Relaxed structures from a DFT study of the etch step *ZnCl + HCl(g) → *ZnCl-Cl + H (on 1 O) (HCl splitting its H-Cl bond; once the site has reacted with 1 HCl) on bare amorphous InGaZnO4

They can include metastable forms, forms that only their symmetry keeps from distorting, and reference structures, such as a clean host or a free molecule. Many lattices were held, and may come from another functional. Learned potentials proposed many of the starting structures, and made any amorphous part.

A slab (1 Cl, 12 Ga, 7 H, 12 In, 51 O and 12 Zn atoms), relaxed in r2SCAN+rVV10 with the first 49 atoms held:
95
Lattice="10.829 0 0 0.3179 10.7511 0 0 0 25" pbc="T T F"
H 6.159 1.301 6.038
H 9.985 6.903 6
O 6.706 1.677 6.732
H 1.831 8.44 6.737
O 10.09 6.826 6.95
O 8.868 9.608 7.05
H 6.772 5.285 7.134
O 2.513 8.651 7.381
H 3.297 10.146 7.561
Zn 3.717 7.121 7.902
Zn 6.086 3.032 8.03
O 6.423 4.947 7.963
O 2.601 5.678 8.016
In 7.698 0.346 8.124
Zn 0.766 6.134 8.088
Ga 9.493 8.29 8.071
O 3.888 10.652 8.162
O 5.386 7.717 8.442
O 4.489 2.702 9.114
O 0.259 7.92 9.051
O 1.716 3.176 9.243
Zn 1.709 9.127 9.236
Ga 4.83 9.322 9.173
O 7.258 2.042 9.269
In 2.622 1.39 9.402
H 9.552 5.044 9.396
O 10.501 5.272 9.447
O 6.345 10.305 9.376
O 8.415 7.617 9.45
In 3.377 4.463 9.578
In 6.727 6.307 9.645
O 9.246 10.389 9.787
O 0.994 0.127 9.881
O 3.435 8.629 10.243
In 5.629 1.426 10.6
O 8.09 4.944 10.619
O 4.987 5.459 10.582
Ga 10.218 0.599 10.681
O 9.913 2.411 10.734
Zn 8.079 2.971 10.749
In 10.23 7.105 10.838
In 7.68 9.351 10.783
In 0.573 3.853 10.89
O 3.678 0.929 11.12
O 2.184 5.177 11.183
Zn 4.381 7.154 11.381
O 6.287 7.765 11.385
O 6.467 2.804 11.964
Zn 2.419 8.977 11.968
O 6.569 0.062 12.015
O 0.613 8.439 11.956
O 10.437 5.527 12.198
O 8.829 8.288 12.185
Zn 5.702 4.557 12.297
O 1.521 2.43 12.376
Ga 8.695 5.002 12.429
O 9.995 0.296 12.526
Ga 2.962 1.274 12.837
O 3.252 7.332 12.951
Ga 7.158 7.535 13.136
Ga 10.205 9.253 13.075
In 2.376 5.393 13.24
O 7.151 5.678 13.176
O 9.008 3.401 13.287
O 2.952 10.2 13.346
In 10.674 2.053 13.617
O 4.263 4.541 13.605
In 6.506 1.175 13.694
O 4.423 1.639 13.913
Zn 3.994 8.628 14.211
O 5.872 8.48 14.259
O 8.43 7.824 14.575
O 1.212 4.687 14.799
O 10.769 9.621 14.8
O 1.502 1.526 14.923
Ga 4.728 3.26 14.862
Zn 1.77 10.419 14.916
O 6.58 2.892 14.955
Ga 8.323 3.396 15.052
O 7.656 10.673 15.258
O 9.488 2 15.397
Ga 7.163 8.938 15.545
O 8.893 4.957 15.844
O 2.535 8.765 15.814
Zn 9.165 0.196 15.877
Ga 8.595 6.794 16.143
In 1.97 3.071 16.24
Ga 10.797 5.074 16.188
Zn 0.48 8.45 16.295
O 3.929 3.303 16.452
O 10.44 6.845 16.584
H 2.999 8.884 16.653
O 7.39 7.858 17
O 0.542 3.878 17.385
Cl 10.637 10.156 17.719

A slab (1 Cl, 12 Ga, 7 H, 12 In, 51 O and 12 Zn atoms), relaxed in r2SCAN+rVV10 with the first 49 atoms held:
95
Lattice="10.829 0 0 0.3179 10.7511 0 0 0 25" pbc="T T F"
H 6.159 1.301 6.038
H 9.985 6.903 6
O 6.706 1.677 6.732
H 1.831 8.44 6.737
O 10.09 6.826 6.95
O 8.868 9.608 7.05
H 6.772 5.285 7.134
O 2.513 8.651 7.381
H 3.297 10.146 7.561
Zn 3.717 7.121 7.902
Zn 6.086 3.032 8.03
O 6.423 4.947 7.963
O 2.601 5.678 8.016
In 7.698 0.346 8.124
Zn 0.766 6.134 8.088
Ga 9.493 8.29 8.071
O 3.888 10.652 8.162
O 5.386 7.717 8.442
O 4.489 2.702 9.114
O 0.259 7.92 9.051
O 1.716 3.176 9.243
Zn 1.709 9.127 9.236
Ga 4.83 9.322 9.173
O 7.258 2.042 9.269
In 2.622 1.39 9.402
H 9.552 5.044 9.396
O 10.501 5.272 9.447
O 6.345 10.305 9.376
O 8.415 7.617 9.45
In 3.377 4.463 9.578
In 6.727 6.307 9.645
O 9.246 10.389 9.787
O 0.994 0.127 9.881
O 3.435 8.629 10.243
In 5.629 1.426 10.6
O 8.09 4.944 10.619
O 4.987 5.459 10.582
Ga 10.218 0.599 10.681
O 9.913 2.411 10.734
Zn 8.079 2.971 10.749
In 10.23 7.105 10.838
In 7.68 9.351 10.783
In 0.573 3.853 10.89
O 3.678 0.929 11.12
O 2.184 5.177 11.183
Zn 4.381 7.154 11.381
O 6.287 7.765 11.385
O 6.467 2.804 11.964
Zn 2.419 8.977 11.968
O 6.548 0.064 12.012
O 0.598 8.436 11.961
O 10.424 5.493 12.203
O 8.821 8.265 12.177
Zn 5.677 4.554 12.293
O 1.497 2.47 12.423
Ga 8.686 4.978 12.437
O 9.914 0.295 12.514
Ga 2.922 1.264 12.789
O 3.257 7.346 12.934
Ga 7.107 7.525 13.146
Ga 10.184 9.234 13.099
In 2.363 5.452 13.227
O 7.144 5.65 13.183
O 2.834 10.278 13.283
O 8.998 3.37 13.386
In 10.616 1.994 13.578
O 4.244 4.581 13.605
In 6.408 1.173 13.69
O 4.339 1.68 13.92
O 5.778 8.46 14.252
Zn 3.863 8.471 14.453
O 8.354 7.871 14.566
O 1.24 4.769 14.822
O 10.675 9.645 14.814
Ga 4.653 3.296 14.86
O 1.206 1.486 15.031
O 6.496 2.91 14.962
Zn 1.821 10.379 14.975
Ga 8.183 3.515 15.08
O 7.606 10.715 15.225
Ga 7.058 8.98 15.516
O 9.324 2.092 15.689
O 2.496 8.769 15.746
O 8.803 5.074 15.797
Zn 9.119 0.075 15.896
Ga 10.715 5.126 16.078
In 1.9 3.072 16.166
Ga 8.605 6.936 16.175
H 9.982 2.524 16.338
Zn 0.703 8.403 16.28
O 3.83 3.341 16.447
O 10.45 6.875 16.57
O 7.386 7.985 17.016
O 0.161 3.615 17.056
Cl 10.541 10.067 17.734

A slab (2 Cl, 12 Ga, 8 H, 12 In, 51 O and 12 Zn atoms), relaxed in r2SCAN+rVV10 with the first 49 atoms held:
97
Lattice="10.829 0 0 0.3179 10.7511 0 0 0 25" pbc="T T F"
H 6.159 1.301 6.038
H 9.985 6.903 6
O 6.706 1.677 6.732
H 1.831 8.44 6.737
O 10.09 6.826 6.95
O 8.868 9.608 7.05
H 6.772 5.285 7.134
O 2.513 8.651 7.381
H 3.297 10.146 7.561
Zn 3.717 7.121 7.902
Zn 6.086 3.032 8.03
O 6.423 4.947 7.963
O 2.601 5.678 8.016
In 7.698 0.346 8.124
Zn 0.766 6.134 8.088
Ga 9.493 8.29 8.071
O 3.888 10.652 8.162
O 5.386 7.717 8.442
O 4.489 2.702 9.114
O 0.259 7.92 9.051
O 1.716 3.176 9.243
Zn 1.709 9.127 9.236
Ga 4.83 9.322 9.173
O 7.258 2.042 9.269
In 2.622 1.39 9.402
H 9.552 5.044 9.396
O 10.501 5.272 9.447
O 6.345 10.305 9.376
O 8.415 7.617 9.45
In 3.377 4.463 9.578
In 6.727 6.307 9.645
O 9.246 10.389 9.787
O 0.994 0.127 9.881
O 3.435 8.629 10.243
In 5.629 1.426 10.6
O 8.09 4.944 10.619
O 4.987 5.459 10.582
Ga 10.218 0.599 10.681
O 9.913 2.411 10.734
Zn 8.079 2.971 10.749
In 10.23 7.105 10.838
In 7.68 9.351 10.783
In 0.573 3.853 10.89
O 3.678 0.929 11.12
O 2.184 5.177 11.183
Zn 4.381 7.154 11.381
O 6.287 7.765 11.385
O 6.467 2.804 11.964
Zn 2.419 8.977 11.968
O 6.542 0.059 12.029
O 0.591 8.405 12.009
O 10.454 5.513 12.213
O 8.815 8.267 12.208
Zn 5.728 4.592 12.29
Ga 8.717 4.978 12.431
O 9.928 0.238 12.504
O 1.444 2.517 12.467
Ga 2.866 1.307 12.772
O 3.217 7.317 12.888
Ga 7.169 7.54 13.145
In 2.371 5.419 13.209
O 7.205 5.675 13.203
Ga 10.203 9.215 13.177
O 2.789 10.329 13.231
O 9.012 3.369 13.302
In 6.26 1.23 13.634
In 10.583 1.897 13.628
O 4.314 4.705 13.63
O 4.247 1.845 13.9
O 5.799 8.274 14.25
Zn 3.948 8.2 14.477
O 8.385 7.986 14.641
O 1.291 4.676 14.839
Ga 4.727 3.419 14.878
O 10.744 9.634 14.898
O 1.297 1.408 15.037
O 6.531 2.886 14.972
Ga 8.294 3.343 15.037
Zn 1.967 10.279 14.995
O 6.742 10.646 15.315
O 9.375 1.896 15.428
O 2.573 8.574 15.65
Ga 6.935 8.807 15.654
O 8.926 4.93 15.795
Ga 10.789 5.148 16.007
H 6.76 0.355 16.112
In 2.034 2.959 16.054
Ga 8.589 6.81 16.112
Zn 9.646 0.174 16.273
Zn 0.792 8.336 16.273
O 3.886 3.484 16.463
O 10.449 6.867 16.529
O 7.161 7.531 16.946
O 0.531 3.871 17.286
H 10.66 3.315 17.65
Cl 0.919 10.279 17.689
Cl 8.321 10.453 17.706

A slab (2 Cl, 12 Ga, 8 H, 12 In, 51 O and 12 Zn atoms), relaxed in r2SCAN+rVV10 with the first 49 atoms held:
97
Lattice="10.829 0 0 0.3179 10.7511 0 0 0 25" pbc="T T F"
H 6.159 1.301 6.038
H 9.985 6.903 6
O 6.706 1.677 6.732
H 1.831 8.44 6.737
O 10.09 6.826 6.95
O 8.868 9.608 7.05
H 6.772 5.285 7.134
O 2.513 8.651 7.381
H 3.297 10.146 7.561
Zn 3.717 7.121 7.902
Zn 6.086 3.032 8.03
O 6.423 4.947 7.963
O 2.601 5.678 8.016
In 7.698 0.346 8.124
Zn 0.766 6.134 8.088
Ga 9.493 8.29 8.071
O 3.888 10.652 8.162
O 5.386 7.717 8.442
O 4.489 2.702 9.114
O 0.259 7.92 9.051
O 1.716 3.176 9.243
Zn 1.709 9.127 9.236
Ga 4.83 9.322 9.173
O 7.258 2.042 9.269
In 2.622 1.39 9.402
H 9.552 5.044 9.396
O 10.501 5.272 9.447
O 6.345 10.305 9.376
O 8.415 7.617 9.45
In 3.377 4.463 9.578
In 6.727 6.307 9.645
O 9.246 10.389 9.787
O 0.994 0.127 9.881
O 3.435 8.629 10.243
In 5.629 1.426 10.6
O 8.09 4.944 10.619
O 4.987 5.459 10.582
Ga 10.218 0.599 10.681
O 9.913 2.411 10.734
Zn 8.079 2.971 10.749
In 10.23 7.105 10.838
In 7.68 9.351 10.783
In 0.573 3.853 10.89
O 3.678 0.929 11.12
O 2.184 5.177 11.183
Zn 4.381 7.154 11.381
O 6.287 7.765 11.385
O 6.467 2.804 11.964
Zn 2.419 8.977 11.968
O 6.544 0.063 12.015
O 0.598 8.438 11.962
O 10.423 5.495 12.204
O 8.823 8.27 12.174
Zn 5.686 4.557 12.288
O 1.502 2.463 12.405
Ga 8.687 4.977 12.437
O 9.923 0.301 12.52
Ga 2.924 1.265 12.788
O 3.253 7.34 12.934
Ga 7.116 7.526 13.142
Ga 10.185 9.241 13.094
In 2.365 5.434 13.234
O 7.149 5.653 13.184
O 2.855 10.271 13.284
O 8.99 3.367 13.383
In 10.626 2.021 13.573
O 4.253 4.586 13.586
In 6.393 1.179 13.691
O 4.327 1.687 13.933
O 5.794 8.458 14.255
Zn 3.882 8.472 14.436
O 8.369 7.871 14.559
O 1.238 4.708 14.804
O 10.684 9.629 14.819
Ga 4.637 3.317 14.861
O 1.189 1.475 15.021
O 6.483 2.91 14.962
Zn 1.842 10.383 14.97
Ga 8.17 3.508 15.077
O 7.612 10.715 15.217
Ga 7.076 8.978 15.516
O 9.317 2.095 15.693
O 2.516 8.771 15.74
O 8.806 5.065 15.783
Zn 9.134 0.093 15.851
Ga 10.728 5.087 16.043
Ga 8.62 6.921 16.157
Zn 0.736 8.327 16.178
H 9.98 2.549 16.341
In 1.905 2.966 16.278
O 3.821 3.428 16.44
O 10.471 6.847 16.539
O 0.128 3.59 17.05
O 7.424 7.985 17.014
Cl 10.506 10.045 17.747
H 1.066 0.407 18.057
Cl 2.245 0.999 18.198

A slab (2 Cl, 12 Ga, 8 H, 12 In, 51 O and 12 Zn atoms), relaxed in r2SCAN+rVV10 with the first 49 atoms held:
97
Lattice="10.829 0 0 0.3179 10.7511 0 0 0 25" pbc="T T F"
H 6.159 1.301 6.038
H 9.985 6.903 6
O 6.706 1.677 6.732
H 1.831 8.44 6.737
O 10.09 6.826 6.95
O 8.868 9.608 7.05
H 6.772 5.285 7.134
O 2.513 8.651 7.381
H 3.297 10.146 7.561
Zn 3.717 7.121 7.902
Zn 6.086 3.032 8.03
O 6.423 4.947 7.963
O 2.601 5.678 8.016
In 7.698 0.346 8.124
Zn 0.766 6.134 8.088
Ga 9.493 8.29 8.071
O 3.888 10.652 8.162
O 5.386 7.717 8.442
O 4.489 2.702 9.114
O 0.259 7.92 9.051
O 1.716 3.176 9.243
Zn 1.709 9.127 9.236
Ga 4.83 9.322 9.173
O 7.258 2.042 9.269
In 2.622 1.39 9.402
H 9.552 5.044 9.396
O 10.501 5.272 9.447
O 6.345 10.305 9.376
O 8.415 7.617 9.45
In 3.377 4.463 9.578
In 6.727 6.307 9.645
O 9.246 10.389 9.787
O 0.994 0.127 9.881
O 3.435 8.629 10.243
In 5.629 1.426 10.6
O 8.09 4.944 10.619
O 4.987 5.459 10.582
Ga 10.218 0.599 10.681
O 9.913 2.411 10.734
Zn 8.079 2.971 10.749
In 10.23 7.105 10.838
In 7.68 9.351 10.783
In 0.573 3.853 10.89
O 3.678 0.929 11.12
O 2.184 5.177 11.183
Zn 4.381 7.154 11.381
O 6.287 7.765 11.385
O 6.467 2.804 11.964
Zn 2.419 8.977 11.968
O 6.525 0.062 12.006
O 0.597 8.396 11.977
Zn 5.701 4.57 12.234
O 10.429 5.488 12.21
O 8.814 8.263 12.18
Ga 8.693 4.968 12.443
O 9.849 0.279 12.501
O 1.48 2.602 12.504
Ga 2.893 1.347 12.753
O 3.263 7.339 12.959
Ga 10.192 9.216 13.104
O 2.466 10.478 13.083
In 2.303 5.468 13.211
O 7.14 5.633 13.178
Ga 7.104 7.52 13.154
O 9.008 3.361 13.405
O 4.145 4.449 13.405
In 10.603 1.926 13.563
In 6.386 1.132 13.704
O 4.291 1.66 13.976
O 5.796 8.491 14.219
O 8.361 7.833 14.572
Ga 4.707 3.351 14.721
Zn 3.979 7.887 14.775
O 10.672 9.634 14.817
O 1.249 4.783 14.872
Zn 1.904 10.281 14.892
O 6.49 2.906 14.968
O 1.151 1.403 15.074
Ga 8.183 3.535 15.085
O 7.615 10.713 15.22
Ga 7.059 8.971 15.502
O 9.288 2.095 15.727
O 2.5 8.702 15.718
O 8.812 5.075 15.839
Zn 9.125 0.046 15.901
In 1.78 3.028 16.07
Ga 10.719 5.158 16.149
Cl 4.697 6.076 16.083
Ga 8.6 6.95 16.202
Zn 0.713 8.422 16.302
H 9.912 2.488 16.403
O 3.806 3.295 16.39
O 10.446 6.901 16.611
H 3.953 4.214 16.725
O 7.459 8.078 17.045
O 0.208 3.674 17.154
Cl 10.573 10.099 17.745

A slab (2 Cl, 12 Ga, 8 H, 12 In, 51 O and 12 Zn atoms), relaxed in r2SCAN+rVV10 with the first 49 atoms held:
97
Lattice="10.829 0 0 0.3179 10.7511 0 0 0 25" pbc="T T F"
H 6.159 1.301 6.038
H 9.985 6.903 6
O 6.706 1.677 6.732
H 1.831 8.44 6.737
O 10.09 6.826 6.95
O 8.868 9.608 7.05
H 6.772 5.285 7.134
O 2.513 8.651 7.381
H 3.297 10.146 7.561
Zn 3.717 7.121 7.902
Zn 6.086 3.032 8.03
O 6.423 4.947 7.963
O 2.601 5.678 8.016
In 7.698 0.346 8.124
Zn 0.766 6.134 8.088
Ga 9.493 8.29 8.071
O 3.888 10.652 8.162
O 5.386 7.717 8.442
O 4.489 2.702 9.114
O 0.259 7.92 9.051
O 1.716 3.176 9.243
Zn 1.709 9.127 9.236
Ga 4.83 9.322 9.173
O 7.258 2.042 9.269
In 2.622 1.39 9.402
H 9.552 5.044 9.396
O 10.501 5.272 9.447
O 6.345 10.305 9.376
O 8.415 7.617 9.45
In 3.377 4.463 9.578
In 6.727 6.307 9.645
O 9.246 10.389 9.787
O 0.994 0.127 9.881
O 3.435 8.629 10.243
In 5.629 1.426 10.6
O 8.09 4.944 10.619
O 4.987 5.459 10.582
Ga 10.218 0.599 10.681
O 9.913 2.411 10.734
Zn 8.079 2.971 10.749
In 10.23 7.105 10.838
In 7.68 9.351 10.783
In 0.573 3.853 10.89
O 3.678 0.929 11.12
O 2.184 5.177 11.183
Zn 4.381 7.154 11.381
O 6.287 7.765 11.385
O 6.467 2.804 11.964
Zn 2.419 8.977 11.968
O 6.541 0.052 12.026
O 0.606 8.427 11.958
O 10.438 5.519 12.212
O 8.818 8.272 12.191
Zn 5.71 4.563 12.283
O 1.484 2.47 12.449
Ga 8.691 4.999 12.433
O 9.93 0.275 12.504
Ga 2.918 1.266 12.801
O 3.256 7.337 12.936
Ga 7.118 7.541 13.148
Ga 10.201 9.23 13.095
In 2.389 5.439 13.212
O 7.148 5.676 13.178
O 9.007 3.398 13.314
O 2.873 10.261 13.281
In 10.598 1.96 13.615
O 4.269 4.596 13.597
In 6.392 1.148 13.703
O 4.331 1.703 13.944
O 5.794 8.458 14.267
Zn 3.885 8.442 14.46
O 8.363 7.861 14.592
O 1.266 4.694 14.814
O 10.689 9.633 14.812
O 6.535 2.893 14.927
Ga 4.723 3.332 14.856
O 1.322 1.432 15.007
Zn 1.85 10.317 14.964
Ga 8.271 3.382 15.054
O 7.529 10.704 15.349
O 9.44 2.006 15.471
Ga 7.059 8.925 15.57
O 2.5 8.7 15.741
O 8.859 4.981 15.795
Zn 9.167 0.13 15.89
In 2.014 3.005 16.047
Ga 10.736 5.127 15.976
Ga 8.602 6.86 16.165
Zn 0.691 8.4 16.287
O 3.882 3.462 16.441
O 10.464 6.837 16.537
H 6.935 0.901 16.779
O 7.363 7.861 17.029
H 10.469 3.021 17.072
O 0.338 3.7 17.162
Cl 10.539 10.008 17.735
Cl 7.116 1.581 17.902

A slab (1 Cl, 12 Ga, 7 H, 12 In, 51 O and 12 Zn atoms), relaxed in r2SCAN+rVV10 with the first 49 atoms held:
95
Lattice="10.829 0 0 0.3179 10.7511 0 0 0 25" pbc="T T F"
H 6.159 1.301 6.038
H 9.985 6.903 6
O 6.706 1.677 6.732
H 1.831 8.44 6.737
O 10.09 6.826 6.95
O 8.868 9.608 7.05
H 6.772 5.285 7.134
O 2.513 8.651 7.381
H 3.297 10.146 7.561
Zn 3.717 7.121 7.902
Zn 6.086 3.032 8.03
O 6.423 4.947 7.963
O 2.601 5.678 8.016
In 7.698 0.346 8.124
Zn 0.766 6.134 8.088
Ga 9.493 8.29 8.071
O 3.888 10.652 8.162
O 5.386 7.717 8.442
O 4.489 2.702 9.114
O 0.259 7.92 9.051
O 1.716 3.176 9.243
Zn 1.709 9.127 9.236
Ga 4.83 9.322 9.173
O 7.258 2.042 9.269
In 2.622 1.39 9.402
H 9.552 5.044 9.396
O 10.501 5.272 9.447
O 6.345 10.305 9.376
O 8.415 7.617 9.45
In 3.377 4.463 9.578
In 6.727 6.307 9.645
O 9.246 10.389 9.787
O 0.994 0.127 9.881
O 3.435 8.629 10.243
In 5.629 1.426 10.6
O 8.09 4.944 10.619
O 4.987 5.459 10.582
Ga 10.218 0.599 10.681
O 9.913 2.411 10.734
Zn 8.079 2.971 10.749
In 10.23 7.105 10.838
In 7.68 9.351 10.783
In 0.573 3.853 10.89
O 3.678 0.929 11.12
O 2.184 5.177 11.183
Zn 4.381 7.154 11.381
O 6.287 7.765 11.385
O 6.467 2.804 11.964
Zn 2.419 8.977 11.968
O 6.538 0.057 12.018
O 0.605 8.427 11.956
O 10.439 5.517 12.212
O 8.818 8.269 12.185
Zn 5.707 4.559 12.278
Ga 8.694 4.995 12.429
O 9.928 0.277 12.506
O 1.484 2.477 12.46
Ga 2.92 1.269 12.797
O 3.256 7.338 12.937
Ga 7.119 7.528 13.145
Ga 10.197 9.227 13.094
In 2.39 5.439 13.21
O 7.149 5.662 13.177
O 9.012 3.387 13.308
O 2.865 10.269 13.275
In 10.601 1.951 13.627
O 4.272 4.599 13.6
In 6.396 1.132 13.716
O 4.334 1.705 13.942
O 5.793 8.429 14.27
Zn 3.888 8.413 14.479
O 8.374 7.837 14.58
O 1.275 4.709 14.819
O 10.697 9.634 14.806
Ga 4.73 3.33 14.852
O 1.312 1.431 15.021
O 6.537 2.881 14.964
Ga 8.267 3.394 15.034
Zn 1.857 10.315 14.959
O 7.577 10.67 15.26
O 9.434 2.031 15.512
Ga 7.073 8.929 15.548
O 2.496 8.697 15.746
Zn 9.131 0.129 15.85
O 8.857 4.986 15.787
In 2.02 3.013 16.041
Ga 10.735 5.125 15.978
Ga 8.603 6.861 16.161
Zn 0.676 8.407 16.278
O 3.89 3.458 16.442
O 10.465 6.833 16.551
H 10.454 2.962 16.889
O 7.368 7.873 17.018
O 0.298 3.649 17.116
Cl 10.485 10.023 17.721

A slab (2 Cl, 12 Ga, 8 H, 12 In, 51 O and 12 Zn atoms), relaxed in r2SCAN+rVV10 with the first 49 atoms held:
97
Lattice="10.829 0 0 0.3179 10.7511 0 0 0 25" pbc="T T F"
H 6.159 1.301 6.038
H 9.985 6.903 6
O 6.706 1.677 6.732
H 1.831 8.44 6.737
O 10.09 6.826 6.95
O 8.868 9.608 7.05
H 6.772 5.285 7.134
O 2.513 8.651 7.381
H 3.297 10.146 7.561
Zn 3.717 7.121 7.902
Zn 6.086 3.032 8.03
O 6.423 4.947 7.963
O 2.601 5.678 8.016
In 7.698 0.346 8.124
Zn 0.766 6.134 8.088
Ga 9.493 8.29 8.071
O 3.888 10.652 8.162
O 5.386 7.717 8.442
O 4.489 2.702 9.114
O 0.259 7.92 9.051
O 1.716 3.176 9.243
Zn 1.709 9.127 9.236
Ga 4.83 9.322 9.173
O 7.258 2.042 9.269
In 2.622 1.39 9.402
H 9.552 5.044 9.396
O 10.501 5.272 9.447
O 6.345 10.305 9.376
O 8.415 7.617 9.45
In 3.377 4.463 9.578
In 6.727 6.307 9.645
O 9.246 10.389 9.787
O 0.994 0.127 9.881
O 3.435 8.629 10.243
In 5.629 1.426 10.6
O 8.09 4.944 10.619
O 4.987 5.459 10.582
Ga 10.218 0.599 10.681
O 9.913 2.411 10.734
Zn 8.079 2.971 10.749
In 10.23 7.105 10.838
In 7.68 9.351 10.783
In 0.573 3.853 10.89
O 3.678 0.929 11.12
O 2.184 5.177 11.183
Zn 4.381 7.154 11.381
O 6.287 7.765 11.385
O 6.467 2.804 11.964
Zn 2.419 8.977 11.968
O 6.54 0.057 12.03
O 0.591 8.405 12.016
O 10.452 5.511 12.211
O 8.818 8.27 12.202
Zn 5.726 4.589 12.288
Ga 8.717 4.972 12.431
O 9.929 0.24 12.508
O 1.45 2.512 12.463
Ga 2.873 1.302 12.779
O 3.219 7.317 12.887
Ga 7.173 7.531 13.134
In 2.375 5.419 13.209
O 7.202 5.669 13.198
Ga 10.202 9.218 13.183
O 2.805 10.319 13.235
O 9.007 3.362 13.3
In 6.273 1.232 13.635
In 10.593 1.901 13.629
O 4.316 4.703 13.631
O 4.259 1.839 13.905
O 5.803 8.269 14.245
Zn 3.948 8.212 14.467
O 8.392 7.97 14.626
O 1.294 4.679 14.836
Ga 4.733 3.419 14.88
O 10.733 9.642 14.911
O 1.322 1.402 15.025
O 6.539 2.888 14.974
Ga 8.299 3.35 15.041
Zn 1.97 10.273 14.997
O 6.814 10.646 15.314
O 9.426 1.943 15.451
Ga 6.945 8.809 15.627
O 2.58 8.573 15.652
O 8.92 4.951 15.78
Ga 10.786 5.136 16.004
H 6.83 0.345 16.126
In 2.036 2.961 16.051
Ga 8.612 6.829 16.118
Zn 9.652 0.195 16.288
Zn 0.802 8.336 16.285
O 3.885 3.497 16.46
O 10.469 6.858 16.534
O 7.229 7.615 16.975
O 0.475 3.807 17.257
H 10.581 3.194 17.453
Cl 0.905 10.249 17.707
Cl 8.318 10.734 17.768

A slab (2 Cl, 12 Ga, 8 H, 12 In, 51 O and 12 Zn atoms), relaxed in r2SCAN+rVV10 with the first 49 atoms held:
97
Lattice="10.829 0 0 0.3179 10.7511 0 0 0 25" pbc="T T F"
H 6.159 1.301 6.038
H 9.985 6.903 6
O 6.706 1.677 6.732
H 1.831 8.44 6.737
O 10.09 6.826 6.95
O 8.868 9.608 7.05
H 6.772 5.285 7.134
O 2.513 8.651 7.381
H 3.297 10.146 7.561
Zn 3.717 7.121 7.902
Zn 6.086 3.032 8.03
O 6.423 4.947 7.963
O 2.601 5.678 8.016
In 7.698 0.346 8.124
Zn 0.766 6.134 8.088
Ga 9.493 8.29 8.071
O 3.888 10.652 8.162
O 5.386 7.717 8.442
O 4.489 2.702 9.114
O 0.259 7.92 9.051
O 1.716 3.176 9.243
Zn 1.709 9.127 9.236
Ga 4.83 9.322 9.173
O 7.258 2.042 9.269
In 2.622 1.39 9.402
H 9.552 5.044 9.396
O 10.501 5.272 9.447
O 6.345 10.305 9.376
O 8.415 7.617 9.45
In 3.377 4.463 9.578
In 6.727 6.307 9.645
O 9.246 10.389 9.787
O 0.994 0.127 9.881
O 3.435 8.629 10.243
In 5.629 1.426 10.6
O 8.09 4.944 10.619
O 4.987 5.459 10.582
Ga 10.218 0.599 10.681
O 9.913 2.411 10.734
Zn 8.079 2.971 10.749
In 10.23 7.105 10.838
In 7.68 9.351 10.783
In 0.573 3.853 10.89
O 3.678 0.929 11.12
O 2.184 5.177 11.183
Zn 4.381 7.154 11.381
O 6.287 7.765 11.385
O 6.467 2.804 11.964
Zn 2.419 8.977 11.968
O 6.552 0.092 11.982
O 8.822 8.197 12.058
O 0.603 8.336 12.106
O 10.431 5.438 12.193
Zn 5.713 4.591 12.329
O 1.479 2.42 12.443
O 9.937 0.175 12.518
Ga 8.706 4.931 12.467
Ga 2.964 1.281 12.775
O 3.33 7.407 12.97
Ga 7.235 7.598 13.137
In 2.397 5.516 13.211
O 7.215 5.709 13.223
Ga 10.085 9.114 13.218
O 2.904 10.288 13.3
In 10.569 1.902 13.529
In 6.515 1.314 13.628
O 9.005 3.342 13.558
O 4.243 4.606 13.588
O 4.379 1.707 13.89
O 6.022 8.608 14.215
Zn 4.11 8.647 14.329
O 8.7 8.175 14.413
O 7.756 0.135 14.826
O 1.316 4.866 14.837
O 11.048 9.489 14.832
O 6.461 3.101 14.897
Ga 4.61 3.315 14.861
O 0.976 1.499 15.149
Zn 2.016 10.504 15.054
Ga 8.102 3.793 15.196
Ga 7.178 9.35 15.516
H 10.452 9.87 15.521
O 8.922 5.392 15.608
O 2.865 8.926 15.781
Ga 10.763 5.231 16.035
Ga 8.878 7.253 16.038
Zn 1.28 8.09 16.059
In 1.808 3.099 16.184
O 3.748 3.305 16.426
O 8.757 2.635 16.477
O 10.703 7.019 16.52
Zn 8.103 0.837 16.675
O 7.566 8.139 16.835
H 9.624 2.937 16.884
Cl 5.858 0.188 17.023
O 0.173 3.818 17.135
Cl 10.093 10.393 17.549
